Relaxed structures from a DFT study of benzaldehyde adsorbed on bare RuO2(110)

They can include metastable forms and reference structures, such as a clean host or a free molecule. Learned potentials proposed many of the starting structures, and made any amorphous part.

A slab (C7H6O73Ru36, net moment 10.3 μB), relaxed in r2SCAN+rVV10 with the first 36 atoms held:
122
Lattice="11.253 0 0 -4.1649 10.4539 0 0 0 30" pbc="T T F"
O 0 0 5
O 8.683 1.742 5
O 6.114 3.484 5
O 3.544 5.227 5
O 0.975 6.969 5
O -1.594 8.711 5
O 2.367 0.725 6.229
Ru 4.341 0.871 6.229
Ru 9.967 0.871 6.229
O 6.316 1.017 6.229
O -0.202 2.467 6.229
Ru 1.772 2.613 6.229
Ru 7.398 2.613 6.229
O 3.747 2.759 6.229
O 8.481 4.21 6.229
Ru -0.797 4.356 6.229
Ru 4.829 4.356 6.229
O 1.177 4.501 6.229
O 5.911 5.952 6.229
Ru 2.26 6.098 6.229
Ru 7.886 6.098 6.229
O -1.392 6.244 6.229
O 3.342 7.694 6.229
Ru -0.31 7.84 6.229
Ru 5.316 7.84 6.229
O 7.29 7.986 6.229
O 0.773 9.436 6.229
Ru -2.879 9.582 6.229
Ru 2.747 9.582 6.229
O 4.721 9.728 6.229
O 0 0 7.457
O 8.683 1.742 7.457
O 6.114 3.484 7.457
O 3.544 5.227 7.457
O 0.975 6.969 7.457
O -1.594 8.711 7.457
O 4.341 0.87 8.099
O 1.774 2.612 8.098
O -0.801 4.357 8.102
O 7.882 6.101 8.108
O 5.321 7.838 8.111
O 2.751 9.579 8.102
Ru 5.628 0 9.32
Ru 3.058 1.742 9.324
Ru 0.487 3.484 9.318
Ru 9.162 5.234 9.332
Ru 4.039 8.707 9.333
Ru 0 0 9.413
O 1.975 0.146 9.379
O 6.709 1.596 9.373
Ru 8.683 1.743 9.414
O -0.595 1.888 9.375
O 4.14 3.338 9.378
Ru 6.114 3.483 9.414
O 8.087 3.632 9.378
O 1.569 5.081 9.375
Ru 3.544 5.226 9.413
O 5.519 5.372 9.386
O -1 6.824 9.377
Ru 0.975 6.97 9.412
Ru 6.605 6.967 9.351
O 2.95 7.114 9.38
O 7.685 8.566 9.384
Ru -1.593 8.712 9.414
O 0.381 8.858 9.376
O 5.114 10.308 9.379
O 4.344 0.872 10.565
O 1.772 2.613 10.564
O -0.797 4.353 10.55
O 7.888 6.097 10.594
O 5.322 7.844 10.589
O 2.747 9.585 10.556
O -0.002 0.007 11.337
O 8.678 1.742 11.341
O 6.114 3.47 11.34
O 3.537 5.22 11.337
O 0.974 6.973 11.339
O -1.585 8.714 11.34
Ru 4.341 0.873 12.415
Ru 1.771 2.613 12.415
Ru -0.792 4.358 12.397
Ru 2.74 9.591 12.405
Ru 7.888 6.093 12.486
O -1.381 6.221 12.548
Ru 5.312 7.839 12.467
O 2.381 0.742 12.612
O 6.302 1.004 12.635
O -0.193 2.488 12.618
O 3.733 2.741 12.625
O 8.507 4.218 12.585
Ru 4.836 4.359 12.639
O 1.166 4.485 12.618
O 5.924 5.96 12.551
Ru 2.26 6.104 12.648
O 3.339 7.719 12.565
O 7.281 7.974 12.576
O 0.782 9.458 12.632
Ru -2.883 9.578 12.635
O 4.698 9.72 12.594
Ru 9.959 0.874 12.653
Ru 7.406 2.621 12.666
Ru -0.31 7.832 12.657
O 0.004 0.013 13.754
O 8.682 1.743 13.79
O 6.125 3.501 13.773
O 3.553 5.245 13.765
O 0.983 6.976 13.782
O -1.602 8.701 13.778
O 8.161 6.136 14.6
H 5.464 6.316 14.816
H 3.436 7.687 15.108
C 5.548 7.341 15.153
C 8.007 7.064 15.402
C 4.405 8.104 15.36
C 6.799 7.844 15.568
C 4.506 9.379 15.924
H -2.41 7.297 16.078
H 3.616 9.984 16.057
C 6.879 9.092 16.185
C 5.736 9.868 16.337
H -3.407 9.47 16.495
H 9.973 0.406 16.764

A slab (C7H6O73Ru36, net moment 10.3 μB), relaxed in r2SCAN+rVV10 with the first 36 atoms held:
122
Lattice="11.253 0 0 -4.1649 10.4539 0 0 0 30" pbc="T T F"
O 0 0 5
O 8.683 1.742 5
O 6.114 3.484 5
O 3.544 5.227 5
O 0.975 6.969 5
O -1.594 8.711 5
O 2.367 0.725 6.229
Ru 4.341 0.871 6.229
Ru 9.967 0.871 6.229
O 6.316 1.017 6.229
O -0.202 2.467 6.229
Ru 1.772 2.613 6.229
Ru 7.398 2.613 6.229
O 3.747 2.759 6.229
O 8.481 4.21 6.229
Ru -0.797 4.356 6.229
Ru 4.829 4.356 6.229
O 1.177 4.501 6.229
O 5.911 5.952 6.229
Ru 2.26 6.098 6.229
Ru 7.886 6.098 6.229
O -1.392 6.244 6.229
O 3.342 7.694 6.229
Ru -0.31 7.84 6.229
Ru 5.316 7.84 6.229
O 7.29 7.986 6.229
O 0.773 9.436 6.229
Ru -2.879 9.582 6.229
Ru 2.747 9.582 6.229
O 4.721 9.728 6.229
O 0 0 7.457
O 8.683 1.742 7.457
O 6.114 3.484 7.457
O 3.544 5.227 7.457
O 0.975 6.969 7.457
O -1.594 8.711 7.457
O 4.337 0.874 8.108
O 1.776 2.61 8.111
O -0.793 4.354 8.102
O 7.886 6.099 8.099
O 5.318 7.84 8.099
O 2.744 9.586 8.102
Ru 5.617 0.006 9.332
Ru 0.494 3.48 9.333
Ru -2.081 5.226 9.32
Ru 6.602 6.969 9.324
Ru 4.032 8.712 9.318
Ru 0 0.001 9.413
O 1.975 0.144 9.384
O 6.708 1.597 9.379
Ru 3.061 1.74 9.351
Ru 8.683 1.743 9.414
O -0.595 1.888 9.379
O 4.141 3.339 9.386
Ru 6.116 3.485 9.414
O 8.089 3.631 9.373
O 1.571 5.081 9.38
Ru 3.545 5.228 9.413
O 5.52 5.373 9.378
O -0.999 6.822 9.376
Ru 0.974 6.97 9.412
O 2.949 7.116 9.375
O 7.683 8.566 9.38
Ru -1.595 8.71 9.414
O 0.379 8.858 9.376
O 5.114 10.309 9.376
O 4.343 0.871 10.594
O 1.771 2.608 10.589
O -0.8 4.355 10.556
O 7.886 6.097 10.565
O 5.317 7.841 10.564
O 2.75 9.584 10.55
O 11.246 0.001 11.337
O 8.682 1.749 11.341
O 6.128 3.49 11.34
O 3.549 5.238 11.337
O 0.971 6.971 11.339
O -1.594 8.703 11.34
Ru -0.807 4.36 12.405
Ru 7.884 6.099 12.415
Ru 5.316 7.843 12.415
Ru 2.747 9.579 12.397
Ru 4.347 0.873 12.486
Ru 1.772 2.62 12.467
O 0.799 9.436 12.549
O 2.375 0.741 12.576
O 6.318 0.991 12.586
O -0.202 2.494 12.595
O 3.744 2.747 12.55
O 8.489 4.229 12.635
Ru 4.83 4.35 12.638
O 1.154 4.497 12.563
O 5.924 5.973 12.625
Ru 2.254 6.097 12.647
O -1.408 6.229 12.632
O 3.354 7.712 12.618
O 7.28 7.969 12.612
Ru -2.877 9.588 12.634
O 4.706 9.714 12.617
Ru 9.962 0.88 12.653
Ru 7.395 2.605 12.667
Ru -0.302 7.844 12.657
O 8.683 1.744 13.79
O 6.104 3.469 13.773
O 3.532 5.214 13.764
O 0.972 6.96 13.782
O -1.588 8.723 13.778
O 7.077 10.446 13.754
O 4.402 0.604 14.6
H 3.251 3.048 14.816
H 1.234 4.437 15.107
C 2.325 2.597 15.151
C 3.481 0.408 15.401
C 1.199 3.383 15.357
C 2.313 1.248 15.564
C 0.046 2.823 15.917
H -0.842 3.43 16.048
H -0.597 10 16.078
C 1.178 0.717 16.176
C 0.038 1.499 16.326
H -2.988 10.132 16.485
H 10.393 1.068 16.75

A slab (C7H6O73Ru36, net moment 10.3 μB), relaxed in r2SCAN+rVV10 with the first 36 atoms held:
122
Lattice="11.253 0 0 -4.1649 10.4539 0 0 0 30" pbc="T T F"
O 0 0 5
O 8.683 1.742 5
O 6.114 3.484 5
O 3.544 5.227 5
O 0.975 6.969 5
O -1.594 8.711 5
O 2.367 0.725 6.229
Ru 4.341 0.871 6.229
Ru 9.967 0.871 6.229
O 6.316 1.017 6.229
O -0.202 2.467 6.229
Ru 1.772 2.613 6.229
Ru 7.398 2.613 6.229
O 3.747 2.759 6.229
O 8.481 4.21 6.229
Ru -0.797 4.356 6.229
Ru 4.829 4.356 6.229
O 1.177 4.501 6.229
O 5.911 5.952 6.229
Ru 2.26 6.098 6.229
Ru 7.886 6.098 6.229
O -1.392 6.244 6.229
O 3.342 7.694 6.229
Ru -0.31 7.84 6.229
Ru 5.316 7.84 6.229
O 7.29 7.986 6.229
O 0.773 9.436 6.229
Ru -2.879 9.582 6.229
Ru 2.747 9.582 6.229
O 4.721 9.728 6.229
O 0 0 7.457
O 8.683 1.742 7.457
O 6.114 3.484 7.457
O 3.544 5.227 7.457
O 0.975 6.969 7.457
O -1.594 8.711 7.457
O 4.341 0.87 8.099
O 1.773 2.612 8.098
O -0.802 4.356 8.102
O 7.882 6.101 8.108
O 5.321 7.838 8.111
O 2.75 9.579 8.102
Ru 5.628 -0.001 9.32
Ru 3.057 1.741 9.324
Ru 0.487 3.483 9.318
Ru 9.162 5.234 9.332
Ru 4.038 8.707 9.333
Ru -0.001 0 9.413
O 1.974 0.146 9.38
O 6.709 1.595 9.373
Ru 8.682 1.743 9.414
O -0.596 1.887 9.376
O 4.139 3.337 9.378
Ru 6.114 3.482 9.414
O 8.087 3.631 9.379
O 1.569 5.08 9.375
Ru 3.543 5.226 9.413
O 5.519 5.371 9.386
O -1.001 6.824 9.376
Ru 0.974 6.969 9.412
Ru 6.605 6.967 9.351
O 2.95 7.114 9.38
O 7.685 8.565 9.384
Ru -1.593 8.712 9.414
O 0.381 8.857 9.376
O 5.114 10.308 9.378
O 4.343 0.871 10.565
O 1.772 2.613 10.564
O -0.797 4.352 10.55
O 7.887 6.097 10.594
O 5.321 7.843 10.589
O 2.747 9.585 10.556
O -0.003 0.006 11.337
O 8.677 1.741 11.341
O 6.114 3.469 11.34
O 3.536 5.219 11.337
O 0.972 6.971 11.339
O -1.586 8.713 11.34
Ru 4.34 0.872 12.415
Ru 1.77 2.612 12.414
Ru -0.794 4.357 12.397
Ru 2.739 9.59 12.405
O 5.922 5.959 12.55
Ru 7.886 6.092 12.486
O -1.383 6.22 12.549
Ru 5.31 7.838 12.467
O 2.38 0.741 12.612
O 6.301 1.003 12.635
O -0.194 2.487 12.617
O 3.732 2.74 12.625
O 8.506 4.218 12.587
Ru 4.834 4.357 12.638
O 1.165 4.484 12.618
Ru 2.258 6.103 12.647
O 3.338 7.717 12.562
O 7.279 7.973 12.576
O 0.781 9.456 12.632
Ru -2.884 9.578 12.634
O 4.697 9.718 12.595
Ru 9.957 0.873 12.653
Ru 7.405 2.62 12.667
Ru -0.311 7.831 12.657
O 0.004 0.013 13.754
O 8.682 1.742 13.79
O 6.124 3.499 13.773
O 3.551 5.243 13.764
O 0.982 6.975 13.782
O -1.603 8.701 13.778
O 8.153 6.142 14.6
H 5.455 6.31 14.815
C 5.534 7.337 15.149
H 3.421 7.672 15.105
C 7.995 7.071 15.401
C 4.387 8.094 15.356
C 6.783 7.847 15.563
C 4.482 9.371 15.917
H -2.424 7.311 16.076
H 3.59 9.972 16.05
C 6.857 9.097 16.177
C 5.71 9.867 16.328
H -3.431 9.481 16.486
H 9.943 0.407 16.753

A slab (C7H6O73Ru36, net moment 9.2 μB), relaxed in r2SCAN+rVV10 with the first 36 atoms held:
122
Lattice="11.253 0 0 -4.1649 10.4539 0 0 0 30" pbc="T T F"
O 0 0 5
O 8.683 1.742 5
O 6.114 3.484 5
O 3.544 5.227 5
O 0.975 6.969 5
O -1.594 8.711 5
O 2.367 0.725 6.229
Ru 4.341 0.871 6.229
Ru 9.967 0.871 6.229
O 6.316 1.017 6.229
O -0.202 2.467 6.229
Ru 1.772 2.613 6.229
Ru 7.398 2.613 6.229
O 3.747 2.759 6.229
O 8.481 4.21 6.229
Ru -0.797 4.356 6.229
Ru 4.829 4.356 6.229
O 1.177 4.501 6.229
O 5.911 5.952 6.229
Ru 2.26 6.098 6.229
Ru 7.886 6.098 6.229
O -1.392 6.244 6.229
O 3.342 7.694 6.229
Ru -0.31 7.84 6.229
Ru 5.316 7.84 6.229
O 7.29 7.986 6.229
O 0.773 9.436 6.229
Ru -2.879 9.582 6.229
Ru 2.747 9.582 6.229
O 4.721 9.728 6.229
O 0 0 7.457
O 8.683 1.742 7.457
O 6.114 3.484 7.457
O 3.544 5.227 7.457
O 0.975 6.969 7.457
O -1.594 8.711 7.457
O 4.349 0.876 8.102
O 1.787 2.618 8.097
O -0.789 4.367 8.098
O 7.89 6.117 8.103
O 5.32 7.853 8.109
O 2.752 9.591 8.105
Ru 5.631 0.005 9.33
Ru 3.065 1.746 9.329
Ru 0.498 3.486 9.312
O 8.09 3.643 9.349
Ru -2.089 5.246 9.323
Ru 6.612 6.974 9.342
Ru 4.035 8.718 9.338
Ru 0.005 0.011 9.407
O 1.98 0.155 9.373
O 6.71 1.605 9.381
Ru 8.684 1.757 9.405
O -0.592 1.897 9.356
O 4.145 3.345 9.386
Ru 6.119 3.495 9.41
O 1.577 5.089 9.396
Ru 3.554 5.236 9.414
O 5.525 5.381 9.359
O -0.995 6.832 9.396
Ru 0.982 6.981 9.419
O 2.956 7.122 9.371
O 7.688 8.573 9.399
Ru -1.587 8.722 9.428
O 0.386 8.866 9.375
O 5.116 10.318 9.394
O -0.795 4.336 10.527
O 4.345 0.873 10.578
O 1.777 2.611 10.571
O 7.862 6.062 10.584
O 5.302 7.836 10.584
O 2.742 9.584 10.581
O 0.017 0.073 11.328
O 8.677 1.8 11.326
O 6.138 3.519 11.337
O 3.594 5.261 11.34
O 1.038 7.03 11.361
O -1.558 8.76 11.351
Ru 4.363 0.895 12.428
Ru 1.802 2.632 12.425
Ru -0.754 4.383 12.366
O -1.308 6.248 12.37
Ru 5.351 7.884 12.45
O 7.307 8.029 12.439
Ru 2.753 9.614 12.437
Ru 7.951 6.151 12.514
Ru 9.951 0.926 12.644
O 6.317 1.034 12.631
O -0.174 2.523 12.635
O 3.763 2.766 12.624
O 8.548 4.263 12.62
O 1.207 4.505 12.576
O 5.973 6.009 12.633
Ru -0.286 7.828 12.617
Ru -2.901 9.618 12.588
O 4.712 9.754 12.561
O 2.403 0.747 12.675
Ru 7.421 2.665 12.67
Ru 4.873 4.398 12.666
Ru 2.31 6.121 12.679
O 3.385 7.751 12.665
O 0.775 9.471 12.708
O 11.217 0.063 13.701
O 8.672 1.776 13.795
O 6.146 3.527 13.8
O 3.59 5.243 13.804
O 1.009 6.932 13.764
O -1.809 8.503 13.923
O 8.389 6.407 14.388
H 6.141 6.818 14.819
C -2.51 7.636 14.891
C 6.238 7.814 15.239
C 7.519 8.347 15.447
H 4.128 8.059 15.534
H -1.761 7.479 15.68
C 5.109 8.497 15.686
C -3.602 9.517 16.179
C 5.251 9.705 16.363
H -2.614 9.925 16.365
C 6.521 10.194 16.633
H 4.377 10.249 16.701
H 10.801 0.666 17.184

A slab (C7H6O73Ru36, net moment 3.2 μB), relaxed in rev-vdW-DF2 with the first 36 atoms held:
122
Lattice="11.316 0 0 -4.1882 10.5124 0 0 0 30.168" pbc="T T F"
O 0 0 5.028
O 8.732 1.752 5.028
O 6.148 3.503 5.028
O 3.564 5.256 5.028
O 0.981 7.008 5.028
O -1.603 8.76 5.028
O 2.38 0.729 6.264
Ru 4.365 0.876 6.264
Ru 10.023 0.876 6.264
O 6.351 1.023 6.264
O -0.203 2.481 6.264
Ru 1.782 2.628 6.264
Ru 7.439 2.628 6.264
O 3.768 2.775 6.264
O 8.528 4.234 6.264
Ru -0.802 4.38 6.264
Ru 4.856 4.38 6.264
O 1.184 4.526 6.264
O 5.944 5.985 6.264
Ru 2.273 6.132 6.264
Ru 7.93 6.132 6.264
O -1.4 6.279 6.264
O 3.361 7.737 6.264
Ru -0.312 7.884 6.264
Ru 5.346 7.884 6.264
O 7.331 8.031 6.264
O 0.777 9.489 6.264
Ru -2.895 9.636 6.264
Ru 2.762 9.636 6.264
O 4.747 9.783 6.264
O 0 0 7.499
O 8.732 1.752 7.499
O 6.148 3.503 7.499
O 3.564 5.256 7.499
O 0.981 7.008 7.499
O -1.603 8.76 7.499
O 4.36 0.878 8.165
O 1.787 2.626 8.167
O -0.797 4.377 8.159
O 7.93 6.133 8.155
O 5.347 7.882 8.156
O 2.76 9.64 8.159
Ru 5.648 0.005 9.378
O 1.98 0.139 9.432
O 6.749 1.614 9.428
Ru 3.077 1.75 9.396
Ru 8.731 1.752 9.45
O -0.602 1.891 9.428
O 4.169 3.364 9.435
Ru 0.496 3.499 9.38
O 8.128 3.644 9.424
O 1.584 5.117 9.431
Ru -2.094 5.256 9.368
O 5.546 5.394 9.429
O -0.999 6.867 9.427
Ru 6.638 7.008 9.372
O 2.96 7.149 9.427
O 7.73 8.623 9.429
Ru -1.605 8.759 9.45
Ru 4.056 8.761 9.367
O 0.376 8.9 9.427
O 5.149 10.373 9.426
Ru 0 0.001 9.459
Ru 6.15 3.504 9.46
Ru 3.565 5.257 9.45
Ru 0.98 7.009 9.46
O 4.369 0.878 10.628
O 1.781 2.621 10.626
O -0.803 4.382 10.591
O 7.929 6.13 10.598
O 5.348 7.887 10.599
O 2.764 9.638 10.586
O 11.311 0.004 11.39
O 8.731 1.757 11.382
O 6.16 3.505 11.392
O 3.571 5.26 11.381
O 0.98 7.01 11.393
O -1.608 8.759 11.38
Ru 4.373 0.882 12.545
Ru 1.781 2.633 12.534
Ru -0.805 4.387 12.464
Ru 7.93 6.133 12.473
Ru 5.347 7.889 12.476
Ru 2.759 9.634 12.458
O 2.396 0.747 12.605
O 6.352 0.992 12.61
O -0.199 2.514 12.617
O 3.759 2.76 12.589
O 8.547 4.256 12.642
O 1.164 4.516 12.587
O 5.957 6.014 12.627
O -1.418 6.266 12.626
O 3.378 7.76 12.622
O 7.322 8.007 12.621
O 0.8 9.498 12.568
O 4.725 9.765 12.628
Ru 10.008 0.894 12.692
Ru 7.454 2.612 12.705
Ru 4.845 4.385 12.679
Ru 2.279 6.126 12.684
Ru -0.319 7.902 12.691
Ru -2.876 9.632 12.678
O 7.116 10.496 13.738
O 6.144 3.496 13.755
O 3.558 5.249 13.829
O 0.974 6.999 13.769
O 8.735 1.754 13.856
O -1.602 8.775 13.853
O 4.415 0.578 14.641
H 3.269 3.07 14.859
H 1.251 4.473 15.13
C 2.327 2.611 15.161
C 1.2 3.409 15.368
C 3.483 0.414 15.453
C 2.306 1.255 15.582
C 0.036 2.858 15.925
H -0.853 3.478 16.058
C 1.157 0.735 16.191
H -0.607 10.089 16.171
C 0.018 1.527 16.334
H -3.042 10.202 16.509
H 10.424 1.101 16.757

A slab (C7H6O73Ru36, net moment 7.9 μB), relaxed in vdW-DF2 with the first 36 atoms held:
122
Lattice="11.6063 0 0 -4.2956 10.7821 0 0 0 30.942" pbc="T T F"
O 0 0 5.157
O 8.956 1.797 5.157
O 6.306 3.593 5.157
O 3.655 5.391 5.157
O 1.006 7.188 5.157
O -1.644 8.985 5.157
O 2.441 0.748 6.425
Ru 4.477 0.898 6.425
Ru 10.28 0.898 6.425
O 6.514 1.049 6.425
O -0.208 2.545 6.425
Ru 1.828 2.695 6.425
Ru 7.63 2.695 6.425
O 3.865 2.846 6.425
O 8.747 4.342 6.425
Ru -0.822 4.493 6.425
Ru 4.981 4.493 6.425
O 1.214 4.642 6.425
O 6.097 6.139 6.425
Ru 2.331 6.29 6.425
Ru 8.134 6.29 6.425
O -1.436 6.44 6.425
O 3.447 7.936 6.425
Ru -0.32 8.086 6.425
Ru 5.483 8.086 6.425
O 7.519 8.237 6.425
O 0.797 9.732 6.425
Ru -2.969 9.883 6.425
Ru 2.833 9.883 6.425
O 4.869 10.034 6.425
O 0 0 7.691
O 8.956 1.797 7.691
O 6.306 3.593 7.691
O 3.655 5.391 7.691
O 1.006 7.188 7.691
O -1.644 8.985 7.691
O 4.476 0.9 8.376
O 1.832 2.692 8.375
O -0.82 4.492 8.367
O 8.133 6.291 8.366
O 5.484 8.086 8.366
O 2.83 9.886 8.37
Ru 5.794 0.007 9.628
Ru 3.159 1.793 9.638
Ru 0.507 3.592 9.62
Ru -2.148 5.392 9.615
Ru 6.809 7.189 9.619
Ru 4.159 8.986 9.614
Ru 0 0.001 9.698
O 2.034 0.145 9.677
O 6.921 1.652 9.674
Ru 8.956 1.798 9.699
O -0.617 1.944 9.67
O 4.274 3.448 9.678
Ru 6.308 3.595 9.7
O 8.34 3.741 9.669
O 1.623 5.245 9.671
Ru 3.656 5.392 9.698
O 5.689 5.537 9.672
O -1.028 7.042 9.67
Ru 1.005 7.189 9.698
O 3.039 7.335 9.669
O 7.928 8.841 9.673
Ru -1.645 8.984 9.699
O 0.388 9.133 9.672
O 5.278 10.637 9.669
O 4.48 0.9 10.918
O 1.826 2.693 10.893
O -0.824 4.493 10.877
O 8.134 6.29 10.883
O 5.484 8.088 10.884
O 2.836 9.886 10.874
O 11.6 0.003 11.676
O 8.957 1.8 11.68
O 6.315 3.596 11.678
O 3.657 5.398 11.676
O 1.005 7.188 11.677
O -1.644 8.981 11.678
Ru 1.829 2.7 12.824
Ru -0.826 4.496 12.794
Ru 8.133 6.292 12.8
Ru 5.483 8.089 12.803
Ru 2.831 9.884 12.788
O 2.448 0.771 12.941
Ru 4.482 0.902 12.877
O 3.854 2.832 12.932
O 1.192 4.628 12.945
O 0.827 9.741 12.925
Ru 10.277 0.906 13.034
O 6.512 1.019 12.957
O -0.197 2.576 12.964
Ru 7.631 2.689 13.04
O 8.764 4.368 12.982
Ru 4.981 4.491 13.011
O 6.113 6.165 12.968
Ru 2.328 6.292 13.028
O -1.452 6.418 12.977
O 3.461 7.964 12.971
Ru -0.312 8.091 13.031
O 7.505 8.216 12.964
Ru -2.969 9.888 13.008
O 4.848 10.014 12.975
O 6.303 3.586 14.146
O 3.649 5.392 14.149
O 7.3 10.775 14.142
O 8.963 1.804 14.178
O 1.002 7.178 14.169
O -1.64 8.992 14.154
O 4.5 0.618 15.077
H 3.379 3.139 15.367
C 2.461 2.7 15.728
H 1.381 4.556 15.708
C 3.593 0.464 15.919
C 1.34 3.503 15.954
C 2.436 1.334 16.116
C 0.177 2.949 16.518
H -0.622 10.382 16.594
C 1.284 0.806 16.729
H -0.699 3.568 16.667
C 0.151 1.606 16.903
H -3.031 10.545 17.02
H 10.857 1.181 17.325
